Relaxed structures: R-3m RbLuO2(10-14) on P63mc ZnO(10-10)

2 cells of RbLuO2(10-14) on 3 of ZnO(10-10), with [1-210] along [1-210]; the film is strained by +3.7% and −4.0% in the plane and −0.2% along its normal. The learned potential PET-MAD placed the film on the substrate, for up to three pairs of terminations. DFT then relaxed up to 6 Å on each side of the interface, with the rest of the substrate held and the rest of the film rigid, and the same atoms of each slab alone.

The interface (16 Lu, 80 O, 16 Rb and 48 Zn atoms), relaxed in r2SCAN+rVV10:
160
Lattice="3.232 0 0 0 15.6056 0 0 0 53.76" pbc="T T F"
O 1.613 3.217 6.572
O 1.613 8.418 6.572
O 1.613 13.62 6.572
Zn 1.609 5.027 6.896
Zn 1.609 10.229 6.896
Zn 1.609 15.431 6.896
Zn 3.229 2.608 7.374
Zn 3.229 7.809 7.374
Zn 3.229 13.011 7.374
O 3.225 0.644 7.5
O 3.225 5.846 7.5
O 3.225 11.047 7.5
O 3.231 3.235 9.33
O 3.231 8.436 9.33
O 3.231 13.638 9.33
Zn 3.231 5.194 9.403
Zn 3.231 10.396 9.403
Zn 3.231 15.598 9.403
Zn 1.615 2.624 10.248
Zn 1.615 7.826 10.248
Zn 1.615 13.028 10.248
O 1.615 0.644 10.279
O 1.615 5.846 10.279
O 1.615 11.048 10.279
Zn 1.616 0.002 12.133
O 1.616 3.228 12.133
Zn 1.616 5.204 12.133
O 1.616 8.43 12.133
Zn 1.616 10.406 12.133
O 1.616 13.632 12.133
O 0 0.627 13.066
Zn 0 2.603 13.066
O 0 5.829 13.066
Zn 0 7.805 13.066
O 0 11.031 13.066
Zn 0 13.007 13.066
Zn 0 0.002 14.932
O 0 3.228 14.932
Zn 0 5.204 14.932
O 0 8.43 14.932
Zn 0 10.406 14.932
O 0 13.632 14.932
O 1.616 0.627 15.865
Zn 1.616 2.603 15.865
O 1.616 5.829 15.865
Zn 1.616 7.805 15.865
O 1.616 11.031 15.865
Zn 1.616 13.007 15.865
Zn 1.616 0.002 17.731
O 1.616 3.228 17.731
Zn 1.616 5.204 17.731
O 1.616 8.43 17.731
Zn 1.616 10.406 17.731
O 1.616 13.632 17.731
O 0 0.627 18.664
Zn 0 2.603 18.664
O 0 5.829 18.664
Zn 0 7.805 18.664
O 0 11.031 18.664
Zn 0 13.007 18.664
Zn 0 0.002 20.53
O 0 3.228 20.53
Zn 0 5.204 20.53
O 0 8.43 20.53
Zn 0 10.406 20.53
O 0 13.632 20.53
O 1.616 0.627 21.463
Zn 1.616 2.603 21.463
O 1.616 5.829 21.463
Zn 1.616 7.805 21.463
O 1.616 11.031 21.463
Zn 1.616 13.007 21.463
Zn 1.554 0.002 23.335
O 1.543 3.278 23.303
Zn 1.688 10.332 23.29
O 1.688 13.657 23.321
Zn 1.535 5.287 23.36
O 1.674 8.362 23.354
Zn 3.159 2.65 24.141
O 0.07 11.014 24.134
Zn 0.074 12.966 24.233
O 3.168 0.671 24.286
O 3.147 5.794 24.333
Zn 0.059 7.774 24.35
Zn 0.198 10.433 25.994
O 3.11 3.233 26.112
O 0.233 13.506 26.108
Zn 3.036 15.394 26.111
O 0.212 8.464 26.174
Zn 2.963 5.301 26.285
Zn 1.513 2.239 26.404
O 1.815 10.92 26.941
O 1.415 0.472 27.009
O 1.337 5.99 27.104
Zn 1.863 12.839 27.123
Zn 1.853 7.942 27.18
O 2.322 13.381 28.927
Rb 0.391 10.369 29.111
Rb 0.711 2.77 29.212
O 2.286 7.974 29.168
Lu 0.747 14.824 29.329
Lu 0.772 6.329 29.365
O 2.397 4.997 29.519
O 2.368 0.577 29.718
O 0.73 14.621 31.507
O 0.72 6.854 31.552
Rb 2.292 12.229 31.617
Lu 2.328 8.274 31.821
Lu 2.343 0.528 31.859
Rb 2.288 4.314 31.952
O 0.717 9.774 32.022
O 0.721 1.994 32.122
O 2.334 0.538 34.061
O 2.334 8.34 34.061
Lu 0.717 2.074 34.309
Rb 0.718 5.985 34.322
Lu 0.717 9.877 34.309
Rb 0.718 13.788 34.322
O 2.333 3.617 34.569
O 2.333 11.42 34.569
O 0.718 2.099 36.553
O 0.718 9.902 36.553
Lu 2.333 3.635 36.8
Rb 2.334 7.546 36.813
Lu 2.333 11.438 36.8
Rb 2.334 15.349 36.813
O 0.717 5.178 37.061
O 0.717 12.981 37.061
O 2.334 3.66 39.045
O 2.334 11.463 39.045
Rb 0.718 1.305 39.305
Lu 0.717 5.196 39.292
Rb 0.718 9.108 39.305
Lu 0.717 12.999 39.292
O 2.333 6.739 39.553
O 2.333 14.542 39.553
O 0.718 5.221 41.537
O 0.718 13.024 41.537
Rb 2.334 2.866 41.797
Lu 2.333 6.757 41.784
Rb 2.334 10.669 41.797
Lu 2.333 14.56 41.784
O 0.717 0.498 42.045
O 0.717 8.301 42.045
O 2.333 6.83 44.059
O 2.333 14.633 44.059
Lu 0.716 0.519 44.312
Rb 0.719 4.548 44.32
Lu 0.716 8.322 44.312
Rb 0.719 12.351 44.32
O 2.332 2.064 44.486
O 2.332 9.866 44.486
O 0.716 0.679 46.543
O 0.716 8.482 46.543
Lu 2.332 2.258 46.616
Lu 2.332 10.061 46.616
O 0.716 3.653 46.896
O 0.716 11.456 46.896
Rb 2.336 6.125 47.191
Rb 2.336 13.928 47.191

The strained slab of R-3m RbLuO2(10-14) alone (16 Lu, 32 O and 16 Rb atoms), relaxed in r2SCAN+rVV10:
64
Lattice="3.232 0 0 0 15.6056 0 0 0 32" pbc="T T F"
Rb 0.692 2.672 6.963
Rb 0.694 10.475 6.962
O 2.308 5.194 7.21
O 2.308 12.996 7.209
O 2.308 0.318 7.546
Lu 0.692 6.581 7.486
O 2.308 8.121 7.546
Lu 0.692 14.383 7.486
O 0.692 6.773 9.588
O 0.692 14.576 9.588
Lu 2.308 0.495 9.777
Rb 2.311 4.286 9.775
Lu 2.308 8.299 9.777
Rb 2.308 12.088 9.775
O 0.692 1.966 10.014
O 0.692 9.769 10.015
O 2.308 0.522 12.014
O 2.308 8.325 12.014
Lu 0.692 2.059 12.261
Rb 0.692 5.97 12.274
Lu 0.692 9.861 12.261
Rb 0.692 13.773 12.274
O 2.308 3.602 12.522
O 2.308 11.405 12.522
O 0.692 2.084 14.505
O 0.692 9.886 14.505
Lu 2.308 3.62 14.753
Rb 2.308 7.531 14.766
Lu 2.308 11.422 14.753
Rb 2.308 15.334 14.766
O 0.692 5.163 15.014
O 0.692 12.966 15.014
O 2.308 3.645 16.997
O 2.308 11.448 16.997
Lu 0.692 5.181 17.245
Lu 0.692 12.984 17.245
Rb 0.692 1.29 17.258
Rb 0.692 9.093 17.258
O 2.308 6.724 17.505
O 2.308 14.527 17.505
O 0.692 5.206 19.489
O 0.692 13.009 19.489
Rb 2.308 2.851 19.75
Lu 2.308 6.742 19.736
Rb 2.308 10.654 19.75
Lu 2.308 14.545 19.736
O 0.692 0.483 19.997
O 0.692 8.286 19.997
O 2.308 6.815 22.011
O 2.308 14.618 22.011
Lu 0.691 0.504 22.265
Rb 0.693 4.533 22.273
Lu 0.691 8.306 22.265
Rb 0.693 12.336 22.273
O 2.307 2.049 22.438
O 2.307 9.851 22.438
O 0.69 0.664 24.495
O 0.69 8.467 24.495
Lu 2.306 2.243 24.569
Lu 2.306 10.046 24.569
O 0.69 3.638 24.848
O 0.69 11.44 24.848
Rb 2.311 6.11 25.143
Rb 2.311 13.913 25.143
